Relaxed structures from a DFT study of one Rh atom on free-standing graphene with a trivacancy

They can include metastable forms and reference structures, such as a clean host or a free molecule. Learned potentials proposed many of the starting structures, and made any amorphous part.

A slab (C69Rh, net moment 2 μB), relaxed in r2SCAN+rVV10:
70
Lattice="14.7285 0 0 -7.3642 12.7552 0 0 0 14" pbc="T T F"
C 9.818 0.145 6.526
C 7.391 1.606 6.544
C 9.86 1.554 6.517
C 11.131 2.181 6.525
C 8.628 2.296 6.513
C 11.091 3.643 6.524
C 6.167 3.75 6.521
C 8.618 3.717 6.498
C -2.431 4.369 6.543
C 9.853 4.401 6.504
C 4.933 4.471 6.525
C 7.389 4.451 6.488
C -2.469 5.815 6.545
C 9.813 5.848 6.503
C 2.446 5.868 6.536
C 4.911 5.887 6.488
C 7.362 5.882 6.469
C 1.192 6.547 6.541
C -3.702 6.556 6.532
C 3.669 6.58 6.498
C 6.13 6.598 6.465
C 8.574 6.6 6.48
C 1.171 7.962 6.531
C 3.641 7.994 6.49
C 6.096 8.026 6.462
C 8.53 8.052 6.488
C -4.97 8.744 6.548
C 2.391 8.663 6.511
C 4.861 8.717 6.483
C 7.278 8.789 6.466
C 2.367 10.072 6.517
C 4.821 10.138 6.51
C 7.21 10.275 6.5
C 1.155 10.799 6.54
C 3.565 10.759 6.514
C 5.91 11.022 6.514
C 1.205 12.213 6.54
C 3.662 12.156 6.524
C 4.979 12.654 6.527
C 7.355 0.184 6.563
C 12.392 1.378 6.554
C -1.131 2.169 6.622
C 6.175 2.331 6.566
C -1.194 3.634 6.579
C 3.717 3.773 6.594
C 0 4.403 6.596
C 2.474 4.462 6.598
C -0.028 5.831 6.558
C -1.259 6.542 6.552
C -3.736 7.998 6.557
C -1.281 7.971 6.562
C -2.513 8.7 6.585
C -0.06 8.676 6.555
C -2.527 10.131 6.642
C -0.069 10.101 6.567
C -5 10.185 6.634
C -1.283 10.825 6.616
C -1.248 12.244 6.615
C 4.902 0.218 6.692
C 4.949 1.634 6.654
C 3.745 2.365 6.69
C 1.253 3.75 6.659
C -6.261 10.878 6.657
C -3.743 10.859 6.728
C 0.138 1.56 6.803
C 1.292 2.35 6.786
C -3.708 12.288 6.835
C 2.544 1.678 6.862
C 2.502 0.301 7.061
Rh -6.659 12.53 7.538

A slab (C69Rh, net moment 2 μB), relaxed in r2SCAN+rVV10:
70
Lattice="14.7285 0 0 -7.3642 12.7552 0 0 0 14" pbc="T T F"
C 4.895 0.099 6.542
C 4.856 1.509 6.534
C 3.583 2.136 6.539
C 6.085 2.249 6.531
C 3.623 3.597 6.536
C 6.097 3.671 6.514
C 8.55 3.705 6.536
C 4.862 4.355 6.516
C 7.326 4.405 6.503
C 9.78 4.426 6.535
C -2.459 5.824 6.536
C 4.904 5.803 6.513
C 7.352 5.836 6.48
C 9.804 5.841 6.496
C -3.683 6.535 6.501
C -1.207 6.502 6.538
C 3.688 6.511 6.54
C 6.14 6.554 6.488
C 8.584 6.552 6.474
C -3.656 7.95 6.493
C -1.184 7.917 6.53
C 6.184 8.005 6.495
C 8.619 7.981 6.47
C -2.406 8.619 6.512
C -4.877 8.672 6.489
C 7.436 8.742 6.474
C -2.381 10.029 6.522
C -4.835 10.093 6.517
C 7.504 10.228 6.506
C -3.58 10.715 6.522
C -1.17 10.754 6.547
C -5.925 10.977 6.524
C -3.677 12.111 6.537
C -4.996 12.611 6.541
C 7.358 0.139 6.577
C 2.323 1.331 6.566
C 7.323 1.56 6.561
C 1.116 2.125 6.631
C 8.54 2.284 6.584
C 1.181 3.591 6.584
C 10.998 3.728 6.6
C 2.416 4.325 6.551
C -2.489 4.417 6.597
C -0.014 4.359 6.592
C 0.014 5.786 6.555
C 2.456 5.769 6.55
C 1.244 6.497 6.554
C 1.269 7.928 6.564
C 3.721 7.953 6.565
C 0.045 8.632 6.556
C 2.498 8.654 6.59
C 4.956 8.697 6.554
C 0.054 10.057 6.572
C 2.513 10.084 6.649
C 4.988 10.139 6.638
C 1.269 10.78 6.623
C -1.219 12.167 6.553
C 1.235 12.199 6.627
C 9.811 0.173 6.706
C 9.766 1.587 6.671
C 10.971 2.319 6.7
C -1.266 3.705 6.651
C 3.728 10.815 6.735
C 6.245 10.827 6.654
C -0.151 1.518 6.803
C -1.306 2.307 6.783
C 3.694 12.242 6.844
C 12.173 1.635 6.862
C 12.217 0.254 7.061
Rh 6.649 12.483 7.53

A slab (C69Rh, net moment 3 μB), relaxed in r2SCAN+rVV10:
70
Lattice="14.7285 0 0 -7.3642 12.7552 0 0 0 14" pbc="T T F"
C 7.363 9.941 6.843
C -3.696 7.944 6.943
C 6.129 7.886 6.942
C 8.597 7.886 6.933
C 7.363 8.544 6.928
C -4.929 8.637 6.92
C 4.926 8.637 6.933
C -4.955 10.071 6.909
C 4.952 10.071 6.918
C 6.197 10.706 6.858
C 8.528 10.707 6.851
C 4.852 0.146 7.046
C 7.363 0.141 7.038
C 9.874 0.146 7.044
C -0.002 1.597 6.99
C 2.417 1.563 7.038
C 4.883 1.554 7.04
C 7.363 1.554 7.037
C 9.842 1.554 7.034
C 12.308 1.564 7.029
C -1.206 2.307 6.986
C 1.203 2.307 6.994
C 3.658 2.262 7.022
C 6.127 2.255 7.032
C 8.599 2.255 7.028
C 11.068 2.262 7.013
C -1.218 3.719 6.974
C 1.216 3.719 6.983
C 3.666 3.682 7.002
C 6.129 3.665 7.011
C 8.596 3.666 7.005
C 11.059 3.682 6.99
C -2.452 4.412 6.975
C -0.001 4.433 6.968
C 2.449 4.412 6.987
C 4.896 4.376 6.997
C 7.363 4.365 6.997
C 9.829 4.376 6.987
C -2.456 5.828 6.963
C -0.001 5.848 6.962
C 2.453 5.827 6.974
C 4.899 5.79 6.975
C 7.363 5.778 6.971
C 9.827 5.789 6.964
C -3.687 6.523 6.956
C -1.231 6.549 6.959
C 1.228 6.549 6.966
C 3.684 6.523 6.969
C 6.129 6.478 6.963
C 8.597 6.478 6.955
C 3.693 7.944 6.957
C -1.236 7.967 6.964
C 1.233 7.967 6.971
C -2.474 8.667 6.959
C -0.001 8.673 6.979
C 2.471 8.667 6.97
C -2.489 10.09 6.986
C -0.001 10.091 7.005
C 2.487 10.09 6.994
C -3.728 10.789 6.985
C -1.244 10.79 7.014
C 1.241 10.79 7.017
C 3.725 10.788 6.992
C -3.791 12.213 7.049
C -1.255 12.199 7.034
C 1.253 12.2 7.034
C 3.788 12.213 7.049
C 2.324 0.164 7.089
C 12.402 0.164 7.087
Rh 7.362 12.363 7.157

A slab (C69Rh, net moment 2 μB), relaxed in r2SCAN+rVV10:
70
Lattice="14.7285 0 0 -7.3642 12.7552 0 0 0 14" pbc="T T F"
C 4.837 0.145 7.011
C 7.363 0.139 7.011
C 9.889 0.145 7.012
C 2.282 0.176 7.014
C 12.443 0.175 7.015
C 7.364 1.548 6.997
C -0.004 1.606 6.997
C 2.41 1.582 6.995
C 4.877 1.554 6.995
C 9.848 1.554 7
C 12.316 1.58 7
C 6.123 2.248 6.987
C 8.603 2.247 6.991
C -1.209 2.331 6.99
C 1.204 2.33 6.987
C 3.653 2.267 6.985
C 11.072 2.267 6.992
C -1.22 3.736 6.978
C 1.216 3.736 6.974
C 3.663 3.684 6.971
C 6.127 3.658 6.974
C 8.599 3.658 6.98
C 11.063 3.684 6.981
C -2.453 4.422 6.977
C 2.449 4.421 6.968
C 4.896 4.371 6.968
C 7.363 4.355 6.974
C 9.829 4.371 6.978
C -0.002 4.451 6.972
C -2.457 5.836 6.979
C 2.454 5.836 6.969
C 4.895 5.78 6.97
C 7.364 5.762 6.977
C 9.83 5.781 6.981
C -0.002 5.858 6.973
C -3.689 6.524 6.986
C 3.684 6.523 6.974
C 6.125 6.46 6.979
C 8.599 6.459 6.986
C -1.235 6.56 6.98
C 1.231 6.559 6.974
C -3.698 7.943 7.001
C 3.696 7.943 6.99
C 6.126 7.859 6.997
C 8.599 7.86 7.003
C -1.238 7.975 6.994
C 1.236 7.974 6.988
C 7.362 8.5 7.01
C -4.936 8.63 7.012
C 4.931 8.629 7.003
C -2.48 8.672 7.005
C -0.002 8.68 6.999
C 2.476 8.672 6.997
C 7.363 9.876 7.027
C -4.976 10.061 7.025
C -2.501 10.095 7.017
C 0.001 10.095 7.012
C 2.499 10.095 7.011
C 4.97 10.059 7.018
C 6.233 10.686 7.029
C 8.49 10.686 7.032
C -3.751 10.79 7.023
C -1.252 10.793 7.017
C 1.248 10.792 7.015
C 3.747 10.788 7.018
C -3.816 12.22 7.018
C -1.263 12.202 7.015
C 1.262 12.201 7.015
C 3.817 12.22 7.018
Rh 7.357 12.383 7.023

A slab (C69Rh, net moment 2 μB), relaxed in r2SCAN+rVV10:
70
Lattice="14.7285 0 0 -7.3642 12.7552 0 0 0 14" pbc="T T F"
Rh 6.666 12.474 6.483
C 12.225 0.248 6.92
C 12.177 1.632 7.105
C 3.699 12.239 7.13
C 9.814 0.172 7.243
C -0.148 1.516 7.201
C -1.303 2.304 7.198
C 10.974 2.318 7.243
C 9.768 1.586 7.266
C 8.541 2.283 7.35
C -1.264 3.704 7.316
C 11 3.728 7.332
C -2.488 4.417 7.343
C 2.515 10.083 7.329
C 1.27 10.779 7.323
C 3.731 10.814 7.257
C 1.236 12.199 7.311
C 4.896 0.099 7.404
C 7.36 0.138 7.354
C 2.324 1.331 7.437
C 4.857 1.508 7.435
C 7.324 1.559 7.377
C 1.117 2.124 7.38
C 6.087 2.248 7.428
C 1.182 3.59 7.423
C 8.551 3.704 7.4
C -0.013 4.358 7.391
C 9.781 4.425 7.393
C -2.458 5.824 7.391
C 0.015 5.786 7.414
C 9.805 5.84 7.431
C -3.682 6.535 7.417
C -1.206 6.501 7.399
C 1.245 6.497 7.434
C -3.656 7.949 7.423
C -1.183 7.916 7.393
C 1.27 7.927 7.409
C 3.722 7.952 7.45
C -2.406 8.618 7.397
C 0.047 8.631 7.383
C -4.876 8.672 7.447
C 2.5 8.654 7.402
C -2.38 10.028 7.389
C -4.835 10.093 7.429
C 0.055 10.056 7.357
C 4.989 10.139 7.377
C -3.579 10.714 7.406
C -1.169 10.753 7.368
C 6.245 10.826 7.366
C -3.676 12.11 7.415
C -1.218 12.166 7.374
C -4.995 12.609 7.444
C 3.584 2.135 7.457
C 3.624 3.596 7.473
C 6.098 3.669 7.46
C 2.417 4.324 7.464
C 4.863 4.354 7.484
C 7.328 4.404 7.455
C 2.456 5.769 7.461
C 4.905 5.802 7.497
C 7.354 5.835 7.489
C 3.688 6.51 7.477
C 6.142 6.552 7.509
C 8.586 6.551 7.475
C 6.186 8.004 7.511
C 8.621 7.98 7.488
C 4.957 8.697 7.464
C 7.438 8.74 7.517
C 7.505 10.226 7.496
C -5.923 10.978 7.458
